Relaxed structures from a DFT study of an adlayer of SiF on W(110)

They can include metastable forms and reference structures, such as a clean host or a free molecule. Learned potentials proposed many of the starting structures, and made any amorphous part.

A slab (FSiW64), relaxed in rev-vdW-DF2 with the first 32 atoms held:
66
Lattice="10.9878 0 0 -3.6626 10.3594 0 0 0 22.5" pbc="T T F"
W 0 0 6
W 2.747 0 6
W 5.494 0 6
W 8.241 0 6
W -0.916 2.59 6
W 1.831 2.59 6
W 4.578 2.59 6
W 7.325 2.59 6
W -1.831 5.18 6
W 0.916 5.18 6
W 3.663 5.18 6
W 6.41 5.18 6
W -2.747 7.769 6
W 0 7.769 6
W 2.747 7.769 6
W 5.494 7.769 6
W 0.916 1.295 8.243
W 3.663 1.295 8.243
W 6.41 1.295 8.243
W 9.156 1.295 8.243
W 0 3.885 8.243
W 2.747 3.885 8.243
W 5.494 3.885 8.243
W 8.241 3.885 8.243
W -0.916 6.475 8.243
W 1.831 6.475 8.243
W 4.578 6.475 8.243
W 7.325 6.475 8.243
W -1.831 9.064 8.243
W 0.916 9.064 8.243
W 3.663 9.064 8.243
W 6.41 9.064 8.243
W 0 0 10.489
W 5.494 0 10.488
W 8.236 0.01 10.489
W 1.815 2.567 10.454
W 4.573 2.589 10.496
W 7.31 2.601 10.498
W 10.062 2.591 10.489
W -1.831 5.18 10.488
W 0.917 5.175 10.496
W 3.663 5.18 10.489
W 6.408 5.185 10.496
W -2.736 7.768 10.489
W 0.016 7.758 10.498
W 2.752 7.77 10.496
W 5.51 7.792 10.454
W -0.911 10.35 10.489
W 0.915 1.295 12.636
W 6.41 9.065 12.636
W 3.673 1.276 12.658
W 6.397 1.314 12.66
W 9.152 1.298 12.656
W 2.696 3.813 12.654
W -0.021 3.888 12.658
W 5.465 3.905 12.738
W 8.219 3.89 12.66
W -0.894 6.47 12.66
W 1.86 6.454 12.738
W 4.629 6.547 12.654
W 7.346 6.471 12.658
W 0.928 9.046 12.66
W -1.827 9.061 12.656
W 3.652 9.083 12.658
Si 3.662 5.181 14.451
F 3.66 5.181 16.062

A slab (F3Si3W64), relaxed in rev-vdW-DF2 with the first 32 atoms held:
70
Lattice="10.9878 0 0 -3.6626 10.3594 0 0 0 22.5" pbc="T T F"
W 0 0 6
W 2.747 0 6
W 5.494 0 6
W 8.241 0 6
W -0.916 2.59 6
W 1.831 2.59 6
W 4.578 2.59 6
W 7.325 2.59 6
W -1.831 5.18 6
W 0.916 5.18 6
W 3.663 5.18 6
W 6.41 5.18 6
W -2.747 7.769 6
W 0 7.769 6
W 2.747 7.769 6
W 5.494 7.769 6
W 0.916 1.295 8.243
W 3.663 1.295 8.243
W 6.41 1.295 8.243
W 9.156 1.295 8.243
W 0 3.885 8.243
W 2.747 3.885 8.243
W 5.494 3.885 8.243
W 8.241 3.885 8.243
W -0.916 6.475 8.243
W 1.831 6.475 8.243
W 4.578 6.475 8.243
W 7.325 6.475 8.243
W -1.831 9.064 8.243
W 0.916 9.064 8.243
W 3.663 9.064 8.243
W 6.41 9.064 8.243
W 0 0 10.424
W 3.663 5.18 10.424
W 5.494 0 10.51
W 8.237 0.009 10.494
W -0.909 2.594 10.495
W 1.846 2.58 10.501
W 4.588 2.589 10.494
W 7.338 2.608 10.458
W -1.831 5.18 10.51
W 0.915 5.173 10.495
W 6.411 5.187 10.495
W -0.013 7.751 10.458
W 2.737 7.771 10.494
W 5.48 7.779 10.501
W 8.235 7.766 10.495
W -0.911 10.351 10.494
W 0.886 1.226 12.641
W 2.803 3.937 12.641
W 8.247 3.893 12.641
W 4.524 6.423 12.641
W -0.92 6.467 12.641
W 6.441 9.134 12.641
W 9.149 1.305 12.652
W 6.452 1.354 12.658
W 0.037 3.86 12.74
W 5.507 3.881 12.652
W 1.82 6.479 12.652
W 7.29 6.5 12.74
W 0.875 9.006 12.658
W -1.823 9.055 12.652
W 3.677 1.285 12.846
W 3.65 9.074 12.846
Si 5.496 0 14.491
Si 1.911 2.534 14.464
Si 5.416 7.825 14.464
F 5.495 -0.001 16.098
F 1.83 2.591 16.069
F 5.496 7.768 16.069

A slab (F3Si3W64), relaxed in rev-vdW-DF2 with the first 32 atoms held:
70
Lattice="10.9878 0 0 -3.6626 10.3594 0 0 0 22.5" pbc="T T F"
W 0 0 6
W 2.747 0 6
W 5.494 0 6
W 8.241 0 6
W -0.916 2.59 6
W 1.831 2.59 6
W 4.578 2.59 6
W 7.325 2.59 6
W -1.831 5.18 6
W 0.916 5.18 6
W 3.663 5.18 6
W 6.41 5.18 6
W -2.747 7.769 6
W 0 7.769 6
W 2.747 7.769 6
W 5.494 7.769 6
W 0.916 1.295 8.243
W 3.663 1.295 8.243
W 6.41 1.295 8.243
W 9.156 1.295 8.243
W 0 3.885 8.243
W 2.747 3.885 8.243
W 5.494 3.885 8.243
W 8.241 3.885 8.243
W -0.916 6.475 8.243
W 1.831 6.475 8.243
W 4.578 6.475 8.243
W 7.325 6.475 8.243
W -1.831 9.064 8.243
W 0.916 9.064 8.243
W 3.663 9.064 8.243
W 6.41 9.064 8.243
W 8.239 0.026 10.475
W 10.984 0.004 10.497
W -0.903 2.603 10.459
W 1.846 2.575 10.494
W 4.592 2.582 10.494
W 7.328 2.606 10.496
W -1.833 5.187 10.491
W 0.919 5.153 10.469
W 3.666 5.173 10.502
W 6.409 5.21 10.464
W -0.003 7.755 10.499
W 2.738 7.754 10.463
W 5.483 7.784 10.499
W 8.226 7.779 10.496
W -0.918 10.333 10.463
W 1.83 10.35 10.498
W 0.021 3.877 12.626
W 8.244 3.894 12.648
W 7.283 6.503 12.642
W -1.835 9.072 12.641
W 3.648 1.207 12.661
W 0.923 1.298 12.66
W 9.196 1.358 12.661
W 2.783 3.844 12.741
W 5.535 3.951 12.666
W 1.804 6.392 12.665
W -0.929 6.477 12.657
W 4.56 6.472 12.717
W 0.903 9.021 12.704
W 3.648 9.075 12.674
W 6.403 9.092 12.721
W 6.425 1.34 12.804
Si 8.179 0.087 14.501
Si 4.642 2.536 14.475
Si 2.724 7.738 14.487
F 8.225 0.028 16.105
F 4.582 2.579 16.082
F 2.74 7.763 16.092

A slab (F3Si3W64), relaxed in rev-vdW-DF2 with the first 32 atoms held:
70
Lattice="10.9878 0 0 -3.6626 10.3594 0 0 0 22.5" pbc="T T F"
W 0 0 6
W 2.747 0 6
W 5.494 0 6
W 8.241 0 6
W -0.916 2.59 6
W 1.831 2.59 6
W 4.578 2.59 6
W 7.325 2.59 6
W -1.831 5.18 6
W 0.916 5.18 6
W 3.663 5.18 6
W 6.41 5.18 6
W -2.747 7.769 6
W 0 7.769 6
W 2.747 7.769 6
W 5.494 7.769 6
W 0.916 1.295 8.243
W 3.663 1.295 8.243
W 6.41 1.295 8.243
W 9.156 1.295 8.243
W 0 3.885 8.243
W 2.747 3.885 8.243
W 5.494 3.885 8.243
W 8.241 3.885 8.243
W -0.916 6.475 8.243
W 1.831 6.475 8.243
W 4.578 6.475 8.243
W 7.325 6.475 8.243
W -1.831 9.064 8.243
W 0.916 9.064 8.243
W 3.663 9.064 8.243
W 6.41 9.064 8.243
W 4.578 2.59 10.436
W -2.747 7.77 10.423
W 8.229 0.008 10.489
W 10.979 0.004 10.498
W -0.916 2.59 10.502
W 1.83 2.586 10.5
W 7.326 2.594 10.5
W -1.823 5.176 10.498
W 0.927 5.172 10.489
W 3.666 5.182 10.5
W 6.417 5.191 10.467
W 0.007 7.763 10.498
W 2.747 7.77 10.502
W 5.487 7.776 10.498
W -0.924 10.348 10.467
W 1.827 10.357 10.5
W 7.372 6.542 12.647
W -1.879 8.998 12.647
W 0.9 1.278 12.72
W 3.663 1.296 12.671
W 6.427 1.283 12.692
W 9.137 1.319 12.666
W 0.018 3.862 12.666
W 2.729 3.898 12.693
W 5.493 3.884 12.671
W 8.256 3.902 12.72
W -0.889 6.455 12.654
W 1.859 6.465 12.666
W 4.589 6.495 12.72
W 0.904 9.044 12.72
W 3.634 9.075 12.666
W 6.381 9.084 12.654
Si 4.578 2.59 14.508
Si 6.434 5.217 14.477
Si -0.943 10.323 14.477
F 4.579 2.588 16.111
F 6.419 5.196 16.083
F -0.927 10.343 16.083

A slab (F3Si3W64), relaxed in rev-vdW-DF2 with the first 32 atoms held:
70
Lattice="10.9878 0 0 -3.6626 10.3594 0 0 0 22.5" pbc="T T F"
W 0 0 6
W 2.747 0 6
W 5.494 0 6
W 8.241 0 6
W -0.916 2.59 6
W 1.831 2.59 6
W 4.578 2.59 6
W 7.325 2.59 6
W -1.831 5.18 6
W 0.916 5.18 6
W 3.663 5.18 6
W 6.41 5.18 6
W -2.747 7.769 6
W 0 7.769 6
W 2.747 7.769 6
W 5.494 7.769 6
W 0.916 1.295 8.243
W 3.663 1.295 8.243
W 6.41 1.295 8.243
W 9.156 1.295 8.243
W 0 3.885 8.243
W 2.747 3.885 8.243
W 5.494 3.885 8.243
W 8.241 3.885 8.243
W -0.916 6.475 8.243
W 1.831 6.475 8.243
W 4.578 6.475 8.243
W 7.325 6.475 8.243
W -1.831 9.064 8.243
W 0.916 9.064 8.243
W 3.663 9.064 8.243
W 6.41 9.064 8.243
W 5.484 0.006 10.505
W 8.229 0.005 10.492
W -0.886 2.608 10.458
W 1.856 2.577 10.497
W 4.6 2.585 10.505
W 7.349 2.603 10.47
W -1.822 5.175 10.5
W 0.927 5.17 10.497
W 3.676 5.195 10.454
W 6.415 5.188 10.489
W -0.024 7.746 10.453
W 2.72 7.761 10.467
W 5.474 7.784 10.511
W 8.219 7.774 10.502
W -0.92 10.349 10.495
W 7.307 10.347 10.464
W 9.186 1.36 12.646
W 8.261 3.898 12.644
W -0.9 6.465 12.638
W 1.827 6.463 12.648
W 4.57 6.467 12.643
W 0.862 9.002 12.647
W 0.905 1.229 12.656
W 6.463 1.373 12.732
W 0.038 3.854 12.719
W 2.809 3.933 12.661
W 5.511 3.893 12.65
W 7.308 6.491 12.661
W 3.578 8.996 12.732
W -1.862 9.062 12.655
W 6.363 9.082 12.727
W 3.686 1.295 12.841
Si 8.26 0.061 14.493
Si 1.934 2.542 14.481
Si 1.718 10.338 14.511
F 8.37 0.073 16.096
F 1.832 2.576 16.085
F 1.684 10.282 16.116

A slab (F6Si6W64), relaxed in rev-vdW-DF2 with the first 32 atoms held:
76
Lattice="10.9878 0 0 -3.6626 10.3594 0 0 0 22.5" pbc="T T F"
W 0 0 6
W 2.747 0 6
W 5.494 0 6
W 8.241 0 6
W -0.916 2.59 6
W 1.831 2.59 6
W 4.578 2.59 6
W 7.325 2.59 6
W -1.831 5.18 6
W 0.916 5.18 6
W 3.663 5.18 6
W 6.41 5.18 6
W -2.747 7.769 6
W 0 7.769 6
W 2.747 7.769 6
W 5.494 7.769 6
W 0.916 1.295 8.243
W 3.663 1.295 8.243
W 6.41 1.295 8.243
W 9.156 1.295 8.243
W 0 3.885 8.243
W 2.747 3.885 8.243
W 5.494 3.885 8.243
W 8.241 3.885 8.243
W -0.916 6.475 8.243
W 1.831 6.475 8.243
W 4.578 6.475 8.243
W 7.325 6.475 8.243
W -1.831 9.064 8.243
W 0.916 9.064 8.243
W 3.663 9.064 8.243
W 6.41 9.064 8.243
W 0.011 0.011 10.499
W 8.251 0.014 10.471
W -0.905 2.604 10.467
W 1.845 2.58 10.504
W 4.592 2.579 10.462
W 7.332 2.603 10.499
W 0.905 5.165 10.467
W 3.655 5.166 10.499
W 6.396 5.19 10.462
W 9.143 5.189 10.504
W -0.01 7.758 10.499
W 2.737 7.755 10.471
W 5.485 7.776 10.493
W 8.226 7.779 10.462
W -0.901 10.35 10.462
W 1.841 10.353 10.493
W 0 3.885 12.624
W 0.921 1.298 12.694
W 3.692 1.275 12.687
W 9.199 1.355 12.672
W 2.745 3.879 12.694
W 5.494 3.885 12.7
W 8.242 3.89 12.694
W 1.788 6.414 12.672
W -0.921 6.472 12.694
W 7.296 6.495 12.687
W -1.831 9.065 12.701
W 3.663 9.064 12.675
W 6.477 1.315 12.755
W 4.511 6.455 12.755
W 0.919 8.995 12.755
W 6.406 9.134 12.755
Si 8.254 0.023 14.512
Si 4.766 2.448 14.542
Si 6.222 5.321 14.542
Si 2.733 7.747 14.512
Si 8.046 7.898 14.542
Si -0.72 10.231 14.542
F 8.242 0.006 16.116
F 4.715 2.487 16.142
F 6.273 5.282 16.142
F 2.745 7.763 16.116
F 8.101 7.862 16.142
F -0.775 10.267 16.142

A slab (F6Si6W64), relaxed in rev-vdW-DF2 with the first 32 atoms held:
76
Lattice="10.9878 0 0 -3.6626 10.3594 0 0 0 22.5" pbc="T T F"
W 0 0 6
W 2.747 0 6
W 5.494 0 6
W 8.241 0 6
W -0.916 2.59 6
W 1.831 2.59 6
W 4.578 2.59 6
W 7.325 2.59 6
W -1.831 5.18 6
W 0.916 5.18 6
W 3.663 5.18 6
W 6.41 5.18 6
W -2.747 7.769 6
W 0 7.769 6
W 2.747 7.769 6
W 5.494 7.769 6
W 0.916 1.295 8.243
W 3.663 1.295 8.243
W 6.41 1.295 8.243
W 9.156 1.295 8.243
W 0 3.885 8.243
W 2.747 3.885 8.243
W 5.494 3.885 8.243
W 8.241 3.885 8.243
W -0.916 6.475 8.243
W 1.831 6.475 8.243
W 4.578 6.475 8.243
W 7.325 6.475 8.243
W -1.831 9.064 8.243
W 0.916 9.064 8.243
W 3.663 9.064 8.243
W 6.41 9.064 8.243
W 10.065 2.595 10.441
W 6.398 5.187 10.445
W 2.759 7.762 10.446
W -0.907 10.353 10.441
W 0.002 0.004 10.498
W 8.245 0.012 10.488
W 1.829 2.586 10.498
W 4.574 2.578 10.488
W 7.318 2.599 10.5
W 0.905 5.172 10.488
W 3.652 5.165 10.484
W 9.146 5.184 10.5
W -2.737 7.777 10.488
W 0.011 7.766 10.5
W 5.504 7.785 10.484
W 1.839 10.35 10.5
W 3.638 1.238 12.658
W 0.916 1.294 12.652
W 9.182 1.351 12.658
W -0.045 3.843 12.658
W 5.488 3.892 12.68
W 8.236 3.888 12.675
W 1.842 6.471 12.681
W 4.578 6.475 12.702
W 7.316 6.478 12.68
W -1.786 9.106 12.658
W 0.921 9.061 12.675
W 3.669 9.056 12.681
W 6.41 1.295 12.812
W 2.71 3.833 12.783
W -0.915 6.474 12.812
W 6.448 9.116 12.783
Si 8.194 0.064 14.516
Si 4.625 2.527 14.516
Si 0.842 5.202 14.516
Si 6.116 5.387 14.531
Si 3.042 7.562 14.531
Si -2.674 7.747 14.515
F 8.216 0.046 16.119
F 4.602 2.545 16.119
F 0.866 5.186 16.119
F 6.193 5.332 16.128
F 2.965 7.616 16.129
F -2.699 7.763 16.119

A slab (F6Si6W64), relaxed in rev-vdW-DF2 with the first 32 atoms held:
76
Lattice="10.9878 0 0 -3.6626 10.3594 0 0 0 22.5" pbc="T T F"
W 0 0 6
W 2.747 0 6
W 5.494 0 6
W 8.241 0 6
W -0.916 2.59 6
W 1.831 2.59 6
W 4.578 2.59 6
W 7.325 2.59 6
W -1.831 5.18 6
W 0.916 5.18 6
W 3.663 5.18 6
W 6.41 5.18 6
W -2.747 7.769 6
W 0 7.769 6
W 2.747 7.769 6
W 5.494 7.769 6
W 0.916 1.295 8.243
W 3.663 1.295 8.243
W 6.41 1.295 8.243
W 9.156 1.295 8.243
W 0 3.885 8.243
W 2.747 3.885 8.243
W 5.494 3.885 8.243
W 8.241 3.885 8.243
W -0.916 6.475 8.243
W 1.831 6.475 8.243
W 4.578 6.475 8.243
W 7.325 6.475 8.243
W -1.831 9.064 8.243
W 0.916 9.064 8.243
W 3.663 9.064 8.243
W 6.41 9.064 8.243
W 4.579 2.59 10.434
W -2.746 7.769 10.434
W 2.748 -0.001 10.498
W 8.241 0 10.451
W 10.984 0.003 10.499
W -0.915 2.589 10.475
W 1.827 2.592 10.498
W 7.331 2.586 10.498
W -1.826 5.176 10.498
W 0.916 5.179 10.451
W 3.659 5.183 10.499
W 6.41 5.179 10.498
W 0.005 7.766 10.498
W 2.748 7.769 10.475
W 5.49 7.771 10.499
W 1.836 10.356 10.498
W 3.7 1.345 12.649
W 5.46 3.834 12.649
W 7.363 6.524 12.648
W -1.865 9.013 12.649
W 6.405 1.298 12.667
W 9.159 1.294 12.694
W 0.002 3.883 12.694
W 2.756 3.878 12.669
W -0.92 6.478 12.667
W 1.834 6.474 12.694
W 3.664 9.063 12.694
W 6.418 9.058 12.669
W 0.954 1.267 12.805
W 8.206 3.909 12.804
W 4.616 6.447 12.806
W 0.881 9.089 12.803
Si 0.926 5.172 14.527
Si 6.417 5.175 14.485
Si -0.908 10.355 14.485
Si 4.59 10.351 14.527
Si 10.063 2.596 14.552
Si 2.733 7.78 14.553
F 0.924 5.173 16.126
F 6.414 5.177 16.093
F -0.911 10.357 16.093
F 4.588 10.351 16.126
F 10.065 2.596 16.152
F 2.734 7.78 16.153

A slab (F6Si6W64), relaxed in rev-vdW-DF2 with the first 32 atoms held:
76
Lattice="10.9878 0 0 -3.6626 10.3594 0 0 0 22.5" pbc="T T F"
W 0 0 6
W 2.747 0 6
W 5.494 0 6
W 8.241 0 6
W -0.916 2.59 6
W 1.831 2.59 6
W 4.578 2.59 6
W 7.325 2.59 6
W -1.831 5.18 6
W 0.916 5.18 6
W 3.663 5.18 6
W 6.41 5.18 6
W -2.747 7.769 6
W 0 7.769 6
W 2.747 7.769 6
W 5.494 7.769 6
W 0.916 1.295 8.243
W 3.663 1.295 8.243
W 6.41 1.295 8.243
W 9.156 1.295 8.243
W 0 3.885 8.243
W 2.747 3.885 8.243
W 5.494 3.885 8.243
W 8.241 3.885 8.243
W -0.916 6.475 8.243
W 1.831 6.475 8.243
W 4.578 6.475 8.243
W 7.325 6.475 8.243
W -1.831 9.064 8.243
W 0.916 9.064 8.243
W 3.663 9.064 8.243
W 6.41 9.064 8.243
W 8.241 0 10.448
W 6.41 5.18 10.447
W 2.747 0 10.454
W 5.489 0.016 10.498
W 1.831 2.59 10.495
W 4.573 2.608 10.474
W 7.325 2.59 10.507
W 10.077 2.572 10.474
W -1.827 5.164 10.498
W 0.916 5.18 10.455
W 3.658 5.195 10.498
W 0 7.77 10.496
W 2.742 7.788 10.473
W 5.494 7.769 10.507
W 8.246 7.751 10.474
W -3.658 10.344 10.498
W 9.13 1.224 12.662
W 0.893 1.261 12.75
W 3.64 1.311 12.679
W 6.401 1.331 12.712
W 8.248 3.849 12.711
W 0.022 3.869 12.679
W 2.77 3.919 12.749
W 5.52 3.955 12.662
W -0.939 6.441 12.75
W 7.299 6.405 12.662
W 1.81 6.491 12.679
W 4.571 6.51 12.712
W -1.81 9.049 12.679
W 6.418 9.028 12.711
W 0.938 9.099 12.749
W 3.689 9.135 12.662
Si 2.74 0.004 14.535
Si -0.833 2.487 14.501
Si 4.499 2.69 14.501
Si 0.913 5.183 14.535
Si -2.663 7.665 14.501
Si 2.666 7.871 14.501
F 2.74 0.006 16.135
F -0.885 2.555 16.102
F 4.547 2.625 16.102
F 0.912 5.182 16.135
F -2.715 7.732 16.103
F 2.713 7.807 16.102

A slab (F9Si9W64), relaxed in rev-vdW-DF2 with the first 32 atoms held:
82
Lattice="10.9878 0 0 -3.6626 10.3594 0 0 0 22.5" pbc="T T F"
W 0 0 6
W 2.747 0 6
W 5.494 0 6
W 8.241 0 6
W -0.916 2.59 6
W 1.831 2.59 6
W 4.578 2.59 6
W 7.325 2.59 6
W -1.831 5.18 6
W 0.916 5.18 6
W 3.663 5.18 6
W 6.41 5.18 6
W -2.747 7.769 6
W 0 7.769 6
W 2.747 7.769 6
W 5.494 7.769 6
W 0.916 1.295 8.243
W 3.663 1.295 8.243
W 6.41 1.295 8.243
W 9.156 1.295 8.243
W 0 3.885 8.243
W 2.747 3.885 8.243
W 5.494 3.885 8.243
W 8.241 3.885 8.243
W -0.916 6.475 8.243
W 1.831 6.475 8.243
W 4.578 6.475 8.243
W 7.325 6.475 8.243
W -1.831 9.064 8.243
W 0.916 9.064 8.243
W 3.663 9.064 8.243
W 6.41 9.064 8.243
W 2.726 0.009 10.478
W -0.9 2.573 10.478
W 1.842 2.605 10.501
W 4.595 2.585 10.454
W 7.349 2.598 10.499
W 0.906 5.194 10.454
W 3.651 5.163 10.497
W 6.405 5.175 10.456
W 9.151 5.168 10.487
W 0 7.795 10.499
W 2.744 7.764 10.456
W 5.484 7.754 10.462
W 8.237 7.769 10.472
W 1.822 10.35 10.488
W 4.58 10.356 10.472
W 7.321 10.354 10.515
W 3.674 1.316 12.682
W 6.436 1.301 12.732
W 0.017 3.902 12.681
W 2.765 3.91 12.697
W 5.498 3.886 12.695
W 8.247 3.872 12.706
W 7.318 6.443 12.682
W -0.917 6.501 12.731
W 1.832 6.479 12.694
W 4.581 6.476 12.733
W 3.637 9.046 12.681
W 6.383 9.025 12.711
W 0.902 9.066 12.706
W 0.946 1.337 12.771
W 9.145 1.284 12.77
W -1.837 9.05 12.77
Si 4.971 2.347 14.547
Si 0.559 5.468 14.547
Si 2.738 0.161 14.576
Si 7.712 0.176 14.591
Si -0.765 2.638 14.576
Si 6.07 5.407 14.555
Si -2.402 7.331 14.591
Si 3.076 7.523 14.554
Si 7.291 10.318 14.58
F 4.885 2.386 16.146
F 0.628 5.398 16.146
F 2.846 0.102 16.173
F 7.796 0.163 16.188
F -0.86 2.72 16.173
F 6.127 5.368 16.155
F -2.435 7.396 16.188
F 3.017 7.567 16.154
F 7.203 10.181 16.176

A slab (F9Si9W64), relaxed in rev-vdW-DF2 with the first 32 atoms held:
82
Lattice="10.9878 0 0 -3.6626 10.3594 0 0 0 22.5" pbc="T T F"
W 0 0 6
W 2.747 0 6
W 5.494 0 6
W 8.241 0 6
W -0.916 2.59 6
W 1.831 2.59 6
W 4.578 2.59 6
W 7.325 2.59 6
W -1.831 5.18 6
W 0.916 5.18 6
W 3.663 5.18 6
W 6.41 5.18 6
W -2.747 7.769 6
W 0 7.769 6
W 2.747 7.769 6
W 5.494 7.769 6
W 0.916 1.295 8.243
W 3.663 1.295 8.243
W 6.41 1.295 8.243
W 9.156 1.295 8.243
W 0 3.885 8.243
W 2.747 3.885 8.243
W 5.494 3.885 8.243
W 8.241 3.885 8.243
W -0.916 6.475 8.243
W 1.831 6.475 8.243
W 4.578 6.475 8.243
W 7.325 6.475 8.243
W -1.831 9.064 8.243
W 0.916 9.064 8.243
W 3.663 9.064 8.243
W 6.41 9.064 8.243
W -1.822 5.175 10.444
W 8.251 0.023 10.492
W 1.828 2.587 10.46
W 4.573 2.591 10.502
W 7.307 2.593 10.479
W 10.059 2.582 10.49
W 0.925 5.176 10.482
W 3.666 5.17 10.484
W 6.417 5.196 10.504
W 0.008 7.77 10.481
W 2.749 7.764 10.503
W 5.484 7.781 10.46
W 8.234 7.754 10.495
W -0.921 10.344 10.459
W -3.659 10.355 10.453
W 1.833 10.356 10.475
W 0.881 1.286 12.674
W 3.633 1.263 12.675
W 6.393 1.266 12.721
W 9.124 1.298 12.718
W 0.022 3.889 12.717
W 8.239 3.905 12.685
W -0.926 6.464 12.683
W 4.604 6.475 12.716
W 7.335 6.492 12.701
W -1.792 9.075 12.746
W 0.913 9.08 12.719
W 3.666 9.1 12.715
W 6.425 9.07 12.675
W 2.741 3.861 12.751
W 5.519 3.927 12.777
W 1.829 6.443 12.755
Si -1.473 4.946 14.544
Si -3.333 10.128 14.544
Si 4.76 2.314 14.565
Si 7.4 2.627 14.567
Si 1.382 2.755 14.572
Si 3.763 5.156 14.591
Si -0.395 7.944 14.583
Si 5.316 8.024 14.55
Si 2.444 8.127 14.592
F -1.532 4.977 16.143
F 5.439 7.936 16.144
F -3.407 10.169 16.142
F 4.562 2.292 16.157
F 7.572 2.616 16.163
F 1.442 2.738 16.169
F 3.747 5.176 16.189
F -0.464 7.894 16.183
F 2.49 7.992 16.19

A slab (F9Si9W64), relaxed in rev-vdW-DF2 with the first 32 atoms held:
82
Lattice="10.9878 0 0 -3.6626 10.3594 0 0 0 22.5" pbc="T T F"
W 0 0 6
W 2.747 0 6
W 5.494 0 6
W 8.241 0 6
W -0.916 2.59 6
W 1.831 2.59 6
W 4.578 2.59 6
W 7.325 2.59 6
W -1.831 5.18 6
W 0.916 5.18 6
W 3.663 5.18 6
W 6.41 5.18 6
W -2.747 7.769 6
W 0 7.769 6
W 2.747 7.769 6
W 5.494 7.769 6
W 0.916 1.295 8.243
W 3.663 1.295 8.243
W 6.41 1.295 8.243
W 9.156 1.295 8.243
W 0 3.885 8.243
W 2.747 3.885 8.243
W 5.494 3.885 8.243
W 8.241 3.885 8.243
W -0.916 6.475 8.243
W 1.831 6.475 8.243
W 4.578 6.475 8.243
W 7.325 6.475 8.243
W -1.831 9.064 8.243
W 0.916 9.064 8.243
W 3.663 9.064 8.243
W 6.41 9.064 8.243
W 1.83 10.343 10.441
W 2.747 0.018 10.509
W 8.235 0.002 10.465
W 10.981 0.012 10.471
W 1.816 2.592 10.464
W 4.572 2.577 10.497
W 7.324 2.599 10.491
W 10.061 2.592 10.516
W -1.827 5.173 10.472
W 0.94 5.186 10.484
W 3.691 5.176 10.475
W 6.42 5.179 10.506
W 2.74 7.741 10.497
W -2.743 7.792 10.453
W -0.01 7.761 10.476
W 5.491 7.769 10.459
W 0.913 1.274 12.748
W 3.631 1.272 12.703
W 6.378 1.269 12.664
W 9.129 1.276 12.749
W 0.009 3.929 12.708
W 2.758 3.882 12.667
W -0.911 6.458 12.655
W 1.809 6.485 12.73
W 7.357 6.51 12.658
W 3.666 9.039 12.702
W 0.91 9.079 12.685
W 6.406 9.075 12.666
W 5.498 3.842 12.771
W 8.268 3.932 12.798
W 4.588 6.489 12.759
W -1.825 9.043 12.772
Si -0.205 7.91 14.527
Si 2.203 10.042 14.539
Si 7.092 2.506 14.582
Si 1.714 2.789 14.554
Si 9.982 2.754 14.585
Si 3.745 5.02 14.568
Si 6.569 5.238 14.567
Si 5.116 8.193 14.579
Si -3.394 10.037 14.584
F 1.891 2.703 16.143
F -0.134 7.88 16.13
F 2.154 10.098 16.138
F 7.055 2.45 16.181
F 9.946 2.629 16.185
F 3.637 5.065 16.163
F 6.586 5.355 16.167
F 5.157 8.137 16.176
F -3.435 10.113 16.18

A slab (F10Si10W64), relaxed in rev-vdW-DF2 with the first 32 atoms held:
84
Lattice="10.9878 0 0 -3.6626 10.3594 0 0 0 22.5" pbc="T T F"
W 0 0 6
W 2.747 0 6
W 5.494 0 6
W 8.241 0 6
W -0.916 2.59 6
W 1.831 2.59 6
W 4.578 2.59 6
W 7.325 2.59 6
W -1.831 5.18 6
W 0.916 5.18 6
W 3.663 5.18 6
W 6.41 5.18 6
W -2.747 7.769 6
W 0 7.769 6
W 2.747 7.769 6
W 5.494 7.769 6
W 0.916 1.295 8.243
W 3.663 1.295 8.243
W 6.41 1.295 8.243
W 9.156 1.295 8.243
W 0 3.885 8.243
W 2.747 3.885 8.243
W 5.494 3.885 8.243
W 8.241 3.885 8.243
W -0.916 6.475 8.243
W 1.831 6.475 8.243
W 4.578 6.475 8.243
W 7.325 6.475 8.243
W -1.831 9.064 8.243
W 0.916 9.064 8.243
W 3.663 9.064 8.243
W 6.41 9.064 8.243
W 5.49 0.007 10.463
W 10.966 0.002 10.473
W 1.837 2.59 10.463
W 4.593 2.613 10.498
W 7.333 2.571 10.473
W 10.063 2.579 10.462
W 0.909 5.173 10.515
W 3.641 5.182 10.473
W 6.4 5.168 10.483
W 9.152 5.186 10.463
W -2.732 7.792 10.498
W 0.008 7.751 10.473
W 2.738 7.758 10.463
W 5.5 7.769 10.463
W -0.925 10.348 10.483
W 4.572 10.352 10.515
W 0.919 1.292 12.671
W 3.68 1.323 12.707
W -0.017 3.864 12.691
W 5.486 3.877 12.709
W 8.234 3.889 12.671
W 4.582 6.472 12.671
W 7.343 6.502 12.708
W 3.646 9.043 12.69
W -1.839 9.057 12.71
W 0.909 9.068 12.671
W 6.402 1.287 12.761
W 9.19 1.344 12.773
W 2.74 3.876 12.761
W -0.923 6.466 12.761
W 1.864 6.524 12.773
W 6.402 9.056 12.762
Si -0.002 0.132 14.575
Si 4.939 0.255 14.576
Si 2.252 2.154 14.576
Si 7.451 2.633 14.575
Si 0.874 5.12 14.57
Si 3.657 5.315 14.575
Si 8.6 5.435 14.576
Si 5.918 7.332 14.576
Si 0.122 7.813 14.575
Si 4.533 10.303 14.57
F 0.103 0.069 16.173
F 5.031 0.23 16.172
F 2.199 2.232 16.171
F 7.354 2.713 16.173
F 0.799 5.019 16.169
F 3.764 5.25 16.173
F 8.693 5.408 16.172
F 5.861 7.412 16.172
F 0.028 7.891 16.173
F 4.464 10.2 16.169
